Relaxed structures from a DFT study of the reaction O-H* + Si(nPr)Cl3 → O-Si(nPr)Cl2* + HCl (first ligand exchange) on hydroxylated monoclinic HfO2(-111), with 2.3 terminal OH and 2.3 bridging OH per nm²

They can include metastable forms and reference structures, such as a clean host or a free molecule. Learned potentials proposed many of the starting structures, and made any amorphous part.

A slab (C3Cl2H18Hf36O78Si), relaxed in r2SCAN+rVV10 with the first 45 atoms held:
138
Lattice="11.8704 0 0 -4.9449 11.0328 0 0 0 30" pbc="T T F"
H 5.751 0.775 6.004
H 0.148 4.439 6
H 6.411 8.122 6.001
O 6.536 0.742 6.556
O 0.933 4.409 6.553
O 7.196 8.091 6.554
H 7.313 2.317 6.789
H 1.708 5.995 6.787
H -3.897 9.674 6.787
O 7.827 3.063 7.194
O 2.221 6.74 7.193
O -3.384 10.418 7.194
O 10.59 0.437 7.717
O 4.985 4.115 7.717
O -0.62 7.793 7.717
O 4.18 0.523 7.891
O -1.425 4.201 7.891
O 4.84 7.878 7.891
O 1.743 1.992 8.309
Hf 9.5 2.307 8.263
O 8.008 5.67 8.308
Hf 3.895 5.984 8.263
O 2.403 9.348 8.307
Hf -1.71 9.662 8.263
Hf 6.26 0.164 8.485
O 8.253 0.694 8.528
Hf 3.756 2.563 8.468
Hf 0.655 3.841 8.484
O 2.648 4.372 8.528
Hf -1.849 6.241 8.467
Hf 6.92 7.519 8.484
O -2.957 8.05 8.527
Hf 4.416 9.918 8.467
Hf 0.508 0.409 8.787
Hf 6.774 4.087 8.787
Hf 1.168 7.764 8.787
O 5.817 2.115 9.188
O 0.213 5.793 9.187
O 6.478 9.47 9.187
O -0.555 2.245 9.378
O 5.71 5.923 9.378
O 0.105 9.6 9.378
O 8.502 3.201 9.729
O 2.897 6.879 9.728
O -2.708 10.556 9.728
O 3.702 2.768 10.433
O -1.907 6.451 10.434
O 4.36 10.124 10.44
O 6.619 0.148 10.793
O 1.008 3.827 10.782
O 7.273 7.51 10.794
O 0.205 0.298 10.941
O 6.472 3.976 10.94
O 0.863 7.656 10.939
Hf 5.496 1.976 11.297
Hf -0.115 5.654 11.294
Hf 6.142 9.339 11.31
Hf -0.269 2.279 11.543
Hf 5.998 5.956 11.547
Hf 0.394 9.635 11.548
O 4.224 0.415 11.606
O -1.384 4.091 11.606
O 4.884 7.767 11.621
O 9.628 1.679 11.684
O 4.022 5.359 11.675
O -1.586 9.037 11.684
Hf -2.695 10.854 11.746
Hf 8.511 3.491 11.751
Hf 2.904 7.171 11.752
Hf 8.37 0.112 12.007
Hf 2.757 3.799 11.979
Hf -2.849 7.471 11.988
O 1.773 1.798 12.345
O 8.037 5.472 12.352
O 2.429 9.146 12.359
O 7.239 1.947 12.513
O 1.627 5.627 12.498
O -3.971 9.31 12.518
O 4.553 3.004 12.846
O -1.065 6.676 12.849
O 5.206 10.347 12.876
O -0.27 2.562 13.568
O 5.991 6.212 13.581
O 0.386 9.915 13.575
O 8.803 3.534 13.916
O 3.196 7.184 13.911
O -2.398 10.892 13.913
O 2.43 3.667 14.075
O -3.199 7.33 14.097
O 3.085 11.01 14.105
Hf 1.473 1.694 14.491
Hf 7.743 5.35 14.502
Hf 2.123 9.03 14.508
O -0.006 5.069 14.748
O 5.595 1.396 14.762
Hf 7.594 1.927 14.81
Hf 4.498 3.216 14.808
Hf 1.986 5.601 14.806
Hf -1.113 6.886 14.812
O 6.266 8.743 14.777
Hf -3.604 9.3 14.763
Hf 5.15 10.563 14.872
O 0.251 0.107 14.952
Hf -1.259 3.47 15.036
O 6.51 3.772 15.003
Hf 4.998 7.148 15.032
O 0.901 7.447 15.001
Hf -0.596 10.828 15.049
O -1.545 8.908 15.336
O 9.665 1.587 15.383
O 4.062 5.247 15.412
O 3.903 8.98 15.549
O 3.256 1.674 15.562
O -2.346 5.337 15.577
O 0.422 2.708 16.098
O 6.677 6.366 16.115
O 1.077 10.061 16.103
H 0.937 3.463 16.494
H 1.596 10.806 16.507
H 7.197 7.027 16.6
O 7.325 1.326 16.738
O 1.706 4.997 16.73
O -3.83 9.02 16.786
H 8.112 1.285 17.287
H 2.492 4.966 17.282
H -1.469 10.497 17.534
H 1.49 1.037 17.747
Cl 5.591 10.509 17.764
H 3.847 1.939 18.093
Si -4.295 9.824 18.069
C 1.701 0.253 18.485
C -1.747 10.952 18.499
H 5.132 0.895 18.713
C 4.069 1.131 18.794
H -1.543 10.159 19.226
H 1.392 0.657 19.454
Cl 7.427 8.547 19.668
H 3.878 1.502 19.803

A slab (C3Cl2H18Hf36O78Si), relaxed in r2SCAN+rVV10 with the first 45 atoms held:
138
Lattice="11.8704 0 0 -4.9449 11.0328 0 0 0 30" pbc="T T F"
H 5.751 0.775 6.004
H 0.148 4.439 6
H 6.411 8.122 6.001
O 6.536 0.742 6.556
O 0.933 4.409 6.553
O 7.196 8.091 6.554
H 7.313 2.317 6.789
H 1.708 5.995 6.787
H -3.897 9.674 6.787
O 7.827 3.063 7.194
O 2.221 6.74 7.193
O -3.384 10.418 7.194
O 10.59 0.437 7.717
O 4.985 4.115 7.717
O -0.62 7.793 7.717
O 4.18 0.523 7.891
O -1.425 4.201 7.891
O 4.84 7.878 7.891
O 1.743 1.992 8.309
Hf 9.5 2.307 8.263
O 8.008 5.67 8.308
Hf 3.895 5.984 8.263
O 2.403 9.348 8.307
Hf -1.71 9.662 8.263
Hf 6.26 0.164 8.485
O 8.253 0.694 8.528
Hf 3.756 2.563 8.468
Hf 0.655 3.841 8.484
O 2.648 4.372 8.528
Hf -1.849 6.241 8.467
Hf 6.92 7.519 8.484
O -2.957 8.05 8.527
Hf 4.416 9.918 8.467
Hf 0.508 0.409 8.787
Hf 6.774 4.087 8.787
Hf 1.168 7.764 8.787
O 5.817 2.116 9.188
O 0.213 5.793 9.187
O 6.478 9.47 9.187
O -0.556 2.245 9.378
O 5.71 5.923 9.378
O 0.104 9.6 9.378
O 8.502 3.201 9.728
O 2.897 6.879 9.728
O -2.708 10.556 9.728
O 3.698 2.77 10.432
O -1.907 6.448 10.437
O 4.364 10.121 10.437
O 6.614 0.146 10.786
O 1.005 3.829 10.784
O 7.28 7.511 10.798
O 0.208 0.294 10.942
O 6.469 3.976 10.936
O 0.862 7.658 10.942
Hf 5.492 1.978 11.293
Hf -0.118 5.657 11.302
Hf 6.152 9.332 11.296
Hf -0.267 2.278 11.544
Hf 5.998 5.956 11.544
O 4.22 0.416 11.599
O -1.383 4.086 11.615
O 4.887 7.77 11.613
Hf 0.39 9.636 11.565
O 9.627 1.672 11.675
O 4.022 5.364 11.676
O -1.588 9.038 11.696
Hf -2.69 10.86 11.749
Hf 8.511 3.484 11.75
Hf 2.904 7.176 11.751
Hf 8.359 0.114 11.988
Hf 2.754 3.803 11.978
Hf -2.839 7.46 12
O 1.769 1.804 12.346
O 8.033 5.46 12.352
O 2.432 9.151 12.353
O 7.231 1.943 12.501
O 1.629 5.635 12.499
O -3.969 9.308 12.535
O 4.55 3.009 12.84
O -1.068 6.66 12.863
O 5.218 10.348 12.857
O -0.281 2.532 13.576
O 5.986 6.221 13.575
O 0.398 9.94 13.586
O 8.799 3.497 13.911
O 3.205 7.203 13.917
O -2.405 10.92 13.923
O 2.422 3.678 14.069
O -3.207 7.31 14.101
O 3.097 11.019 14.084
Hf 1.473 1.7 14.507
Hf 7.738 5.337 14.497
Hf 2.123 9.043 14.505
Hf -3.601 9.297 14.738
O 5.595 1.401 14.764
Hf 7.587 1.919 14.812
Hf 4.495 3.231 14.8
O -0.007 5.06 14.763
Hf 1.978 5.612 14.806
Hf -1.119 6.874 14.847
O 6.279 8.748 14.808
Hf 5.161 10.566 14.818
O 0.258 0.09 15.016
Hf -1.265 3.457 15.041
O 6.508 3.771 15.005
Hf 5 7.145 15.031
O 0.901 7.45 14.977
Hf -0.605 10.849 15.091
O -1.539 8.917 15.236
O 9.671 1.559 15.422
O 4.06 5.258 15.413
O 3.263 1.719 15.548
O -2.361 5.29 15.555
O 3.927 9.019 15.567
O 0.419 2.712 16.105
O 6.676 6.362 16.112
O 1.109 10.057 16.088
H 0.932 3.463 16.503
H 7.206 7.079 16.508
H 1.613 10.793 16.521
O 7.318 1.342 16.746
O 1.707 5.021 16.736
O -3.708 8.727 16.767
H 8.117 1.31 17.277
H 2.505 4.978 17.27
Cl -1.165 7.291 17.798
Cl -1.578 10.646 17.804
Si -2.611 8.802 17.911
H 6.671 9.66 19.107
C -3.316 8.739 19.616
H -3.997 10.791 19.684
H 8.147 7.731 19.757
C 7.463 9.79 19.851
H -2.507 8.848 20.346
C 6.873 9.705 21.252
H 6.425 8.725 21.43
H 6.1 10.46 21.404
H -4.225 9.858 22.009

A slab (C3Cl2H18Hf36O78Si), relaxed in r2SCAN+rVV10 with the first 45 atoms held:
138
Lattice="11.8704 0 0 -4.9449 11.0328 0 0 0 30" pbc="T T F"
H 5.751 0.775 6.004
H 0.148 4.439 6
H 6.411 8.122 6.001
O 6.536 0.742 6.556
O 0.933 4.409 6.553
O 7.196 8.091 6.554
H 7.313 2.317 6.789
H 1.708 5.995 6.787
H -3.897 9.674 6.787
O 7.827 3.063 7.194
O 2.221 6.74 7.193
O -3.384 10.418 7.194
O 10.59 0.437 7.717
O 4.985 4.115 7.717
O -0.62 7.793 7.717
O 4.18 0.523 7.891
O -1.425 4.201 7.891
O 4.84 7.878 7.891
O 1.743 1.992 8.309
Hf 9.5 2.307 8.263
O 8.008 5.67 8.308
Hf 3.895 5.984 8.263
O 2.403 9.348 8.307
Hf -1.71 9.662 8.263
Hf 6.26 0.164 8.485
O 8.253 0.694 8.528
Hf 3.756 2.563 8.468
Hf 0.655 3.841 8.484
O 2.648 4.372 8.528
Hf -1.849 6.241 8.467
Hf 6.92 7.519 8.484
O -2.957 8.05 8.527
Hf 4.416 9.918 8.467
Hf 0.508 0.409 8.787
Hf 6.774 4.087 8.787
Hf 1.168 7.764 8.787
O 5.817 2.116 9.188
O 0.213 5.793 9.187
O 6.478 9.47 9.187
O -0.556 2.245 9.378
O 5.71 5.923 9.378
O 0.104 9.6 9.378
O 8.502 3.201 9.728
O 2.897 6.879 9.728
O -2.708 10.556 9.728
O 3.704 2.773 10.433
O -1.906 6.459 10.435
O 4.364 10.131 10.438
O 6.62 0.147 10.792
O 1.009 3.83 10.779
O 7.276 7.512 10.794
O 0.204 0.297 10.944
O 6.473 3.979 10.941
O 0.863 7.656 10.939
Hf 5.496 1.976 11.296
Hf -0.117 5.656 11.292
Hf 6.146 9.337 11.307
Hf -0.267 2.281 11.542
Hf 5.999 5.961 11.548
Hf 0.393 9.636 11.546
O 4.223 0.415 11.598
O -1.387 4.092 11.587
O 4.882 7.764 11.598
O 9.634 1.674 11.702
Hf 8.513 3.493 11.749
O 4.027 5.36 11.688
O -1.587 9.039 11.688
Hf -2.698 10.855 11.748
Hf 2.905 7.172 11.752
Hf 8.37 0.106 12.005
Hf 2.756 3.801 11.978
Hf -2.852 7.477 11.996
O 1.775 1.802 12.341
O 8.034 5.477 12.351
O 2.429 9.144 12.356
O 7.241 1.947 12.508
O 1.626 5.629 12.5
O -3.975 9.311 12.526
O 4.549 2.998 12.844
O -1.069 6.67 12.851
O 5.19 10.298 12.882
O -0.255 2.608 13.557
O 6.008 6.267 13.586
O 0.393 9.922 13.571
O 8.811 3.546 13.91
O 3.209 7.188 13.91
O -2.384 10.901 13.912
O 2.437 3.671 14.076
O -3.196 7.346 14.111
O 3.086 11.013 14.104
Hf 1.478 1.706 14.488
Hf 7.754 5.358 14.498
Hf 2.131 9.033 14.505
O 0.224 0.139 14.831
O 5.598 1.396 14.754
Hf 7.596 1.934 14.796
Hf 4.499 3.214 14.806
O -0.001 5.08 14.768
Hf 1.991 5.607 14.806
Hf -1.108 6.893 14.813
Hf -3.59 9.332 14.785
O 6.301 8.76 14.919
Hf 5.153 10.575 14.87
Hf -1.254 3.48 15.032
O 6.51 3.772 14.963
Hf 5.001 7.153 15.049
O 0.91 7.452 14.996
Hf -0.589 10.828 15.044
O -1.524 8.902 15.33
O 9.665 1.596 15.368
O 4.064 5.253 15.41
O 3.264 1.673 15.573
O -2.348 5.343 15.584
O 3.904 8.979 15.551
O 0.419 2.704 16.093
O 6.656 6.294 16.109
O 1.081 10.066 16.104
H 0.94 3.449 16.497
H 1.6 10.811 16.503
O 7.322 1.353 16.729
O 1.72 4.994 16.733
O -3.646 9.485 16.819
H 7.086 6.717 16.861
H 8.108 1.313 17.28
H 2.522 4.956 17.261
Cl 5.585 10.685 17.728
H 2.299 1.064 17.951
Si 7.431 9.742 18.156
H 0.8 1.679 18.591
C 1.716 1.153 18.874
Cl 6.884 7.93 19.003
C -3.583 10.791 19.406
H 2.714 2.975 19.497
H -2.675 10.251 19.701
C 2.496 1.979 19.888
H 3.446 1.501 20.138
H -4.205 10.864 20.305
H 1.93 2.101 20.814

A slab (C3Cl2H18Hf36O78Si), relaxed in r2SCAN+rVV10 with the first 45 atoms held:
138
Lattice="11.8704 0 0 -4.9449 11.0328 0 0 0 30" pbc="T T F"
H 5.751 0.775 6.004
H 0.148 4.439 6
H 6.411 8.122 6.001
O 6.536 0.742 6.556
O 0.933 4.409 6.553
O 7.196 8.091 6.554
H 7.313 2.317 6.789
H 1.708 5.995 6.787
H -3.897 9.674 6.787
O 7.827 3.063 7.194
O 2.221 6.74 7.193
O -3.384 10.418 7.194
O 10.59 0.437 7.717
O 4.985 4.115 7.717
O -0.62 7.793 7.717
O 4.18 0.523 7.891
O -1.425 4.201 7.891
O 4.84 7.878 7.891
O 1.743 1.992 8.309
Hf 9.5 2.307 8.263
O 8.008 5.67 8.308
Hf 3.895 5.984 8.263
O 2.403 9.348 8.307
Hf -1.71 9.662 8.263
Hf 6.26 0.164 8.485
O 8.253 0.694 8.528
Hf 3.756 2.563 8.468
Hf 0.655 3.841 8.484
O 2.648 4.372 8.528
Hf -1.849 6.241 8.467
Hf 6.92 7.519 8.484
O -2.957 8.05 8.527
Hf 4.416 9.918 8.467
Hf 0.508 0.409 8.787
Hf 6.774 4.087 8.787
Hf 1.168 7.764 8.787
O 5.817 2.115 9.188
O 0.213 5.793 9.187
O 6.478 9.47 9.187
O -0.555 2.245 9.378
O 5.71 5.923 9.378
O 0.105 9.6 9.378
O 8.502 3.201 9.729
O 2.897 6.879 9.728
O -2.708 10.556 9.728
O 3.701 2.767 10.434
O -1.906 6.447 10.434
O 4.359 10.123 10.44
O 6.618 0.147 10.791
O 1.008 3.825 10.783
O 7.272 7.509 10.794
O 0.207 0.299 10.941
O 6.471 3.975 10.939
O 0.863 7.655 10.939
Hf 5.496 1.977 11.296
Hf -0.114 5.653 11.296
Hf 6.141 9.34 11.309
Hf -0.267 2.277 11.547
Hf 5.997 5.955 11.545
Hf 0.394 9.634 11.55
O 4.225 0.415 11.606
O -1.382 4.091 11.611
O 4.884 7.767 11.624
O 9.628 1.68 11.682
O 4.02 5.359 11.674
O -1.586 9.037 11.682
Hf -2.693 10.858 11.746
Hf 8.513 3.49 11.751
Hf 2.903 7.171 11.752
Hf 8.368 0.114 12.004
Hf 2.756 3.798 11.983
Hf -2.848 7.468 11.983
O 8.038 5.47 12.35
O 1.772 1.799 12.352
O 2.427 9.147 12.36
O 7.239 1.947 12.51
O 1.627 5.626 12.499
O -3.968 9.311 12.514
O 4.554 3.007 12.845
O -1.062 6.677 12.851
O 5.209 10.36 12.869
O -0.271 2.553 13.573
O 5.986 6.195 13.578
O 0.382 9.91 13.578
O 8.802 3.53 13.917
O 3.19 7.187 13.914
O -2.397 10.892 13.912
O 2.428 3.667 14.08
O -3.197 7.327 14.09
O 3.085 11.007 14.103
Hf 1.474 1.691 14.508
Hf 7.74 5.347 14.501
Hf 2.122 9.033 14.511
O -0.01 5.071 14.75
O 6.255 8.737 14.734
Hf -3.607 9.296 14.741
O 5.6 1.393 14.754
Hf 7.594 1.924 14.813
Hf 4.499 3.216 14.809
Hf 1.981 5.602 14.811
Hf -1.116 6.887 14.815
Hf 5.151 10.559 14.864
O 0.253 0.093 14.961
Hf -1.259 3.467 15.037
O 6.513 3.771 15.015
Hf 4.996 7.146 15.022
O 0.897 7.448 15.005
Hf -0.599 10.828 15.051
O 9.666 1.58 15.387
O 4.061 5.248 15.413
O -1.557 8.915 15.351
O 3.269 1.677 15.558
O -2.348 5.338 15.578
O 3.907 8.984 15.558
O 0.415 2.707 16.097
O 6.679 6.381 16.111
O 1.073 10.062 16.104
H 0.93 3.449 16.511
H 7.211 7.091 16.515
H 1.593 10.806 16.511
O 7.324 1.321 16.737
O 1.703 5.008 16.738
O -3.887 8.873 16.74
H 8.114 1.274 17.284
H 2.492 4.962 17.283
Cl 5.689 10.486 17.819
H -2.017 7.698 18.035
Si -4.257 9.646 18.069
Cl 1.974 0.199 18.342
H 8.871 6.33 18.555
C -2.31 7.104 18.904
H -1.416 6.61 19.288
H 6.846 7.772 19.356
C 7.561 8.576 19.574
C -2.952 7.976 19.98
H -2.268 8.784 20.253
H 7.133 9.152 20.4
H -3.101 7.38 20.885
